Relaxed surfaces of PtCo3Ni4 (P4/mmm)

Miller indices refer to the conventional cell with roughly a = 3.6 Å, c = 7.1 Å. A slab's termination, or an adsorbate's site, needn't be the most stable one. Unless it was free, the lattice is the bulk crystal's, which may come from another functional.

A (112) slab (15 Co, 20 Ni and 5 Pt atoms, net moment 46.6 μB), relaxed in r2SCAN:
40
Lattice="4.9964 0 0 0 8.821 0 0 0 22.5347" pbc="T T F"
Pt 0 6.009 7.089
Co 2.498 6.073 7.137
Ni 1.222 3.723 7.17
Ni 3.774 3.723 7.17
Ni 1.253 8.249 7.244
Ni 3.743 8.249 7.244
Co 2.498 1.544 7.277
Co 0 1.552 7.264
Co 2.498 0.148 9.209
Co 0 0.155 9.217
Ni 1.254 2.311 9.193
Ni 3.742 2.311 9.193
Co 0 4.583 9.151
Pt 2.498 4.582 9.187
Ni 1.243 6.832 9.253
Ni 3.753 6.832 9.253
Ni 1.25 0.901 11.243
Ni 3.747 0.901 11.243
Pt 0 3.161 11.267
Co 2.498 3.161 11.267
Ni 1.25 5.421 11.292
Ni 3.747 5.421 11.292
Co 0 7.571 11.267
Co 2.498 7.571 11.267
Pt 2.498 1.74 13.347
Ni 1.254 4.011 13.342
Ni 3.742 4.011 13.342
Co 0 6.167 13.318
Co 2.498 6.174 13.326
Ni 1.243 8.311 13.281
Ni 3.753 8.311 13.281
Co 0 1.739 13.384
Co 0 4.769 15.271
Co 2.498 4.778 15.258
Ni 1.253 6.894 15.291
Ni 3.743 6.894 15.291
Co 2.498 0.249 15.398
Pt 0 0.312 15.445
Ni 1.222 2.599 15.364
Ni 3.774 2.599 15.364

A (001) slab (6 Co, 8 Ni and 2 Pt atoms, net moment 18.6 μB), relaxed in r2SCAN with the first 8 atoms held:
16
Lattice="3.533 0 0 0 3.533 0 0 0 26.8714" pbc="T T F"
Ni 1.766 0 10.604
Ni 0 1.766 10.604
Pt 0 0 12.492
Co 1.766 1.766 12.492
Ni 1.766 0 14.38
Ni 0 1.766 14.38
Co 0 0 16.127
Co 1.766 1.766 16.127
Ni 1.766 0 7.221
Ni 0 1.766 7.221
Co 1.766 1.766 8.836
Co 0 0 8.856
Ni 1.766 0 17.855
Ni 0 1.766 17.855
Pt 0 0 19.703
Co 1.766 1.766 19.761

A (113) slab (36 Co, 48 Ni and 12 Pt atoms, net moment 112.2 μB), relaxed in r2SCAN:
96
Lattice="4.9964 0 0 0 20.8819 0 0 0 24.6561" pbc="T T F"
Pt 0 0.123 7.149
Co 2.498 0.229 7.228
Ni 1.247 2.258 7.696
Ni 3.75 2.258 7.696
Ni 1.25 12.698 7.735
Ni 3.747 12.698 7.735
Co 0 4.318 8.118
Co 2.498 4.29 8.127
Co 0 14.711 8.106
Co 2.498 14.71 8.082
Ni 1.224 6.434 8.436
Ni 3.772 6.434 8.436
Ni 1.275 16.836 8.413
Ni 3.721 16.836 8.413
Co 0 19.066 8.693
Pt 2.498 19.082 8.706
Pt 0 8.671 8.787
Co 2.498 8.728 8.843
Ni 1.259 10.831 9.335
Ni 3.737 10.831 9.335
Ni 1.243 0.413 9.367
Ni 3.753 0.413 9.367
Co 0 2.534 9.789
Co 2.498 2.514 9.771
Co 0 12.911 9.751
Co 2.498 12.914 9.75
Ni 1.255 4.643 10.149
Ni 3.741 4.643 10.149
Ni 1.245 15.062 10.131
Ni 3.751 15.062 10.131
Co 0 6.883 10.545
Pt 0 17.311 10.548
Co 2.498 17.297 10.52
Pt 2.498 6.874 10.573
Ni 1.256 19.502 11.036
Ni 3.74 19.502 11.036
Ni 1.241 9.072 11.062
Ni 3.755 9.072 11.062
Co 2.498 11.166 11.441
Co 0 0.738 11.485
Co 2.498 0.738 11.477
Co 0 11.175 11.474
Ni 1.25 2.854 11.892
Ni 3.746 2.854 11.892
Ni 1.249 13.287 11.866
Ni 3.747 13.287 11.866
Pt 0 5.073 12.334
Co 2.498 5.066 12.34
Co 0 15.498 12.316
Pt 2.498 15.491 12.322
Ni 1.249 7.276 12.79
Ni 3.748 7.276 12.79
Ni 1.248 17.709 12.764
Ni 3.748 17.709 12.764
Co 0 9.398 13.215
Co 2.498 9.389 13.182
Co 0 19.826 13.179
Co 2.498 19.826 13.171
Ni 1.242 1.061 13.621
Ni 3.754 1.061 13.621
Ni 1.257 11.492 13.594
Ni 3.739 11.492 13.594
Co 0 3.267 14.136
Pt 2.498 3.252 14.108
Pt 0 13.69 14.083
Co 2.498 13.68 14.111
Ni 1.253 5.502 14.525
Ni 3.743 5.502 14.525
Ni 1.243 15.921 14.507
Ni 3.753 15.921 14.507
Co 0 7.65 14.906
Co 2.498 7.653 14.905
Co 0 18.05 14.885
Co 2.498 18.029 14.867
Ni 1.239 9.733 15.321
Ni 3.757 9.733 15.321
Ni 1.255 20.151 15.289
Ni 3.741 20.151 15.289
Co 0 11.836 15.813
Pt 0 1.481 15.95
Pt 2.498 11.893 15.869
Co 2.498 1.498 15.963
Ni 1.223 3.727 16.243
Ni 3.774 3.727 16.243
Ni 1.274 14.13 16.22
Ni 3.723 14.13 16.22
Co 2.498 16.246 16.538
Co 0 16.274 16.53
Co 0 5.854 16.575
Co 2.498 5.852 16.55
Ni 1.249 7.866 16.921
Ni 3.748 7.866 16.921
Ni 1.252 18.306 16.96
Ni 3.745 18.306 16.96
Co 0 20.334 17.428
Pt 2.498 20.441 17.507

A (111) slab (30 Co, 40 Ni and 10 Pt atoms, net moment 93.4 μB), relaxed in r2SCAN:
80
Lattice="4.9964 0 0 0 15.3736 0 0 0 26.0328" pbc="T T F"
Co 0 3.36 7.321
Co 2.498 3.352 7.345
Ni 1.243 1.356 7.796
Ni 3.754 1.356 7.796
Ni 1.263 9.107 7.877
Ni 3.733 9.107 7.877
Pt 0 6.942 8.237
Pt 2.498 14.538 8.234
Co 2.498 7.005 8.277
Co 0 14.607 8.259
Ni 1.237 4.736 8.843
Ni 3.76 4.736 8.843
Ni 1.274 12.341 8.897
Ni 3.722 12.341 8.897
Co 0 2.603 9.501
Co 2.498 2.615 9.52
Co 0 10.319 9.546
Co 2.498 10.313 9.525
Ni 1.259 0.545 10.107
Ni 3.737 0.545 10.107
Ni 1.241 8.262 10.127
Ni 3.756 8.262 10.127
Co 0 6.052 10.616
Pt 2.498 6.059 10.636
Pt 0 13.73 10.616
Co 2.498 13.713 10.585
Ni 1.252 3.871 11.234
Ni 3.744 3.871 11.234
Ni 1.249 11.557 11.25
Ni 3.747 11.557 11.25
Co 0 1.801 11.833
Co 2.498 9.501 11.845
Co 2.498 1.806 11.856
Co 0 9.51 11.866
Ni 1.245 7.436 12.445
Ni 3.751 7.436 12.445
Ni 1.247 15.105 12.432
Ni 3.749 15.105 12.432
Pt 0 5.251 13.016
Co 2.498 5.251 13.016
Co 0 12.938 13.016
Pt 2.498 12.938 13.016
Ni 1.245 3.066 13.588
Ni 3.751 3.066 13.588
Ni 1.247 10.771 13.601
Ni 3.749 10.771 13.601
Co 0 0.992 14.167
Co 2.498 1.001 14.187
Co 0 8.702 14.2
Co 2.498 8.696 14.176
Ni 1.252 6.631 14.799
Ni 3.744 6.631 14.799
Ni 1.249 14.319 14.782
Ni 3.747 14.319 14.782
Co 0 4.45 15.416
Pt 2.498 4.444 15.396
Pt 0 12.146 15.417
Co 2.498 12.162 15.448
Ni 1.241 2.24 15.906
Ni 3.756 2.24 15.906
Ni 1.259 9.957 15.926
Ni 3.737 9.957 15.926
Co 0 0.184 16.486
Co 2.498 0.189 16.508
Co 0 7.899 16.532
Co 2.498 7.887 16.513
Ni 1.274 13.535 17.135
Ni 3.722 13.535 17.135
Ni 1.237 5.766 17.19
Ni 3.76 5.766 17.19
Co 2.498 3.497 17.755
Pt 0 3.56 17.796
Co 0 11.269 17.774
Pt 2.498 11.338 17.799
Ni 1.263 1.395 18.156
Ni 3.733 1.395 18.156
Ni 1.243 9.147 18.237
Ni 3.754 9.147 18.237
Co 0 7.142 18.712
Co 2.498 7.15 18.687
